Relaxed structures from a DFT study of Pd on Co's site in Co (Fm-3m)

They can include metastable forms and reference structures, such as a clean host or a free molecule. Learned potentials proposed many of the starting structures, and made any amorphous part.

A periodic cell (Co107Pd, net moment 181.8 μB), relaxed in RPBE:
108
Lattice="0 -10.6665 0 -10.6665 0 0 0 0 -10.6665" pbc="T T T"
Co -5.333 -8.889 -10.665
Co 0 -3.555 -10.665
Co -5.333 -10.665 -8.889
Co -7.116 -8.889 -8.889
Co -3.551 -8.889 -8.889
Pd 0 -8.889 -8.889
Co -8.845 -7.067 -8.889
Co -5.333 -7.113 -8.889
Co -1.822 -7.067 -8.889
Co -7.103 -5.325 -8.889
Co -3.564 -5.325 -8.889
Co 0 -5.338 -8.889
Co -8.891 -3.555 -8.889
Co -5.333 -3.555 -8.889
Co -1.776 -3.555 -8.889
Co -7.103 -1.786 -8.889
Co -3.564 -1.786 -8.889
Co 0 -1.773 -8.889
Co -8.845 -0.044 -8.889
Co -1.822 -0.044 -8.889
Co -8.845 -8.889 -7.067
Co -5.333 -8.889 -7.113
Co -1.822 -8.889 -7.067
Co -7.103 -7.105 -7.105
Co -3.563 -7.105 -7.105
Co 0 -7.067 -7.067
Co -8.883 -5.326 -7.105
Co -5.333 -5.33 -7.108
Co -1.784 -5.326 -7.105
Co -7.107 -3.555 -7.108
Co -3.559 -3.555 -7.108
Co 0 -3.555 -7.113
Co -8.883 -1.785 -7.105
Co -5.333 -1.781 -7.108
Co -1.784 -1.785 -7.105
Co -7.103 -0.006 -7.105
Co -3.563 -0.006 -7.105
Co 0 -0.044 -7.067
Co -7.103 -8.889 -5.325
Co -3.564 -8.889 -5.325
Co 0 -8.889 -5.338
Co -8.883 -7.105 -5.326
Co -5.333 -7.108 -5.33
Co -1.784 -7.105 -5.326
Co -7.109 -5.331 -5.331
Co -3.558 -5.331 -5.331
Co 0 -5.325 -5.325
Co -8.886 -3.555 -5.33
Co -5.333 -3.555 -5.333
Co -1.781 -3.555 -5.33
Co -7.109 -1.78 -5.331
Co -3.558 -1.78 -5.331
Co 0 -1.786 -5.325
Co -8.883 -0.006 -5.326
Co -5.333 -0.003 -5.33
Co -1.784 -0.006 -5.326
Co 0 -10.665 -3.555
Co -8.891 -8.889 -3.555
Co -5.333 -8.889 -3.555
Co -1.776 -8.889 -3.555
Co -7.107 -7.108 -3.555
Co -3.559 -7.108 -3.555
Co 0 -7.113 -3.555
Co -8.886 -5.33 -3.555
Co -5.333 -5.333 -3.555
Co -1.781 -5.33 -3.555
Co -7.11 -3.555 -3.555
Co -3.556 -3.555 -3.555
Co 0 -3.555 -3.555
Co -8.886 -1.781 -3.555
Co -5.333 -1.778 -3.555
Co -1.781 -1.781 -3.555
Co -7.107 -0.003 -3.555
Co -3.559 -0.003 -3.555
Co -7.103 -8.889 -1.786
Co -3.564 -8.889 -1.786
Co 0 -8.889 -1.773
Co -8.883 -7.105 -1.785
Co -5.333 -7.108 -1.781
Co -1.784 -7.105 -1.785
Co -7.109 -5.331 -1.78
Co -3.558 -5.331 -1.78
Co 0 -5.325 -1.786
Co -8.886 -3.555 -1.781
Co -5.333 -3.555 -1.778
Co -1.781 -3.555 -1.781
Co -7.109 -1.78 -1.78
Co -3.558 -1.78 -1.78
Co 0 -1.786 -1.786
Co -8.883 -0.006 -1.785
Co -5.333 -0.003 -1.781
Co -1.784 -0.006 -1.785
Co -8.845 -8.889 -0.044
Co -1.822 -8.889 -0.044
Co -7.103 -7.105 -0.006
Co -3.563 -7.105 -0.006
Co 0 -7.067 -0.044
Co -8.883 -5.326 -0.006
Co -5.333 -5.33 -0.003
Co -1.784 -5.326 -0.006
Co -7.107 -3.555 -0.003
Co -3.559 -3.555 -0.003
Co -8.883 -1.785 -0.006
Co -5.333 -1.781 -0.003
Co -1.784 -1.785 -0.006
Co -7.103 -0.006 -0.006
Co -3.563 -0.006 -0.006
Co 0 -0.044 -0.044

A periodic cell (Co107Pd, net moment 172.8 μB), relaxed in PBEsol:
108
Lattice="0 -10.3999 0 -10.3999 0 0 0 0 -10.3999" pbc="T T T"
Co -5.2 -8.667 -10.399
Co 0 -3.467 -10.399
Co -5.2 -10.399 -8.667
Co -6.936 -8.667 -8.667
Co -3.463 -8.667 -8.667
Pd 0 -8.667 -8.667
Co -8.624 -6.891 -8.667
Co -5.2 -6.935 -8.667
Co -1.776 -6.891 -8.667
Co -6.925 -5.192 -8.667
Co -3.475 -5.192 -8.667
Co 0 -5.203 -8.667
Co -8.668 -3.467 -8.667
Co -5.2 -3.467 -8.667
Co -1.732 -3.467 -8.667
Co -6.925 -1.741 -8.667
Co -3.475 -1.741 -8.667
Co 0 -1.73 -8.667
Co -8.624 -0.043 -8.667
Co -1.776 -0.043 -8.667
Co -8.624 -8.667 -6.891
Co -5.2 -8.667 -6.935
Co -1.776 -8.667 -6.891
Co -6.925 -6.928 -6.928
Co -3.475 -6.928 -6.928
Co 0 -6.891 -6.891
Co -8.661 -5.192 -6.928
Co -5.2 -5.196 -6.931
Co -1.739 -5.192 -6.928
Co -6.93 -3.467 -6.931
Co -3.47 -3.467 -6.931
Co 0 -3.467 -6.935
Co -8.661 -1.741 -6.928
Co -5.2 -1.737 -6.931
Co -1.739 -1.741 -6.928
Co -6.925 -0.005 -6.928
Co -3.475 -0.005 -6.928
Co 0 -0.043 -6.891
Co -6.925 -8.667 -5.192
Co -3.475 -8.667 -5.192
Co 0 -8.667 -5.203
Co -8.661 -6.928 -5.192
Co -5.2 -6.931 -5.196
Co -1.739 -6.928 -5.192
Co -6.931 -5.198 -5.198
Co -3.469 -5.198 -5.198
Co 0 -5.192 -5.192
Co -8.664 -3.467 -5.196
Co -5.2 -3.467 -5.2
Co -1.736 -3.467 -5.196
Co -6.931 -1.736 -5.198
Co -3.469 -1.736 -5.198
Co 0 -1.741 -5.192
Co -8.661 -0.005 -5.192
Co -5.2 -0.002 -5.196
Co -1.739 -0.005 -5.192
Co 0 -10.399 -3.467
Co -8.668 -8.667 -3.467
Co -5.2 -8.667 -3.467
Co -1.732 -8.667 -3.467
Co -6.93 -6.931 -3.467
Co -3.47 -6.931 -3.467
Co 0 -6.935 -3.467
Co -8.664 -5.196 -3.467
Co -5.2 -5.2 -3.467
Co -1.736 -5.196 -3.467
Co -6.933 -3.467 -3.467
Co -3.467 -3.467 -3.467
Co 0 -3.467 -3.467
Co -8.664 -1.737 -3.467
Co -5.2 -1.733 -3.467
Co -1.736 -1.737 -3.467
Co -6.93 -0.002 -3.467
Co -3.47 -0.002 -3.467
Co -6.925 -8.667 -1.741
Co -3.475 -8.667 -1.741
Co 0 -8.667 -1.73
Co -8.661 -6.928 -1.741
Co -5.2 -6.931 -1.737
Co -1.739 -6.928 -1.741
Co -6.931 -5.198 -1.736
Co -3.469 -5.198 -1.736
Co 0 -5.192 -1.741
Co -8.664 -3.467 -1.737
Co -5.2 -3.467 -1.733
Co -1.736 -3.467 -1.737
Co -6.931 -1.736 -1.736
Co -3.469 -1.736 -1.736
Co 0 -1.741 -1.741
Co -8.661 -0.005 -1.741
Co -5.2 -0.002 -1.737
Co -1.739 -0.005 -1.741
Co -8.624 -8.667 -0.043
Co -1.776 -8.667 -0.043
Co -6.925 -6.928 -0.005
Co -3.475 -6.928 -0.005
Co 0 -6.891 -0.043
Co -8.661 -5.192 -0.005
Co -5.2 -5.196 -0.002
Co -1.739 -5.192 -0.005
Co -6.93 -3.467 -0.002
Co -3.47 -3.467 -0.002
Co -8.661 -1.741 -0.005
Co -5.2 -1.737 -0.002
Co -1.739 -1.741 -0.005
Co -6.925 -0.005 -0.005
Co -3.475 -0.005 -0.005
Co 0 -0.043 -0.043
